Relaxed crystal structures

CsRhSb (P4/nmm), relaxed in PBE:
{"group": "P4/nmm", "origin": 2, "cell": {"a": 4.296, "c": 12.569}, "sites": [["Sb", "2c", 0.25, 0.25, 0.1187], ["Rh", "2a", 0.75, 0.25, 0], ["Cs", "2c", 0.25, 0.25, 0.7049]]}

RbRhSb (P4/nmm), relaxed in PBE:
{"group": "P4/nmm", "origin": 2, "cell": {"a": 4.262, "c": 11.624}, "sites": [["Sb", "2c", 0.25, 0.25, 0.1303], ["Rh", "2a", 0.75, 0.25, 0], ["Rb", "2c", 0.25, 0.25, 0.6918]]}

CsRuSb (P4/nmm), relaxed in PBE:
{"group": "P4/nmm", "origin": 2, "cell": {"a": 4.447, "c": 12.574}, "sites": [["Sb", "2c", 0.25, 0.25, 0.1091], ["Ru", "2a", 0.75, 0.25, 0], ["Cs", "2c", 0.25, 0.25, 0.7297]]}

CsPdSb (P4/nmm), relaxed in PBE:
{"group": "P4/nmm", "origin": 2, "cell": {"a": 4.785, "c": 11.539}, "sites": [["Sb", "2c", 0.25, 0.25, 0.1038], ["Pd", "2a", 0.75, 0.25, 0], ["Cs", "2c", 0.25, 0.25, 0.7277]]}
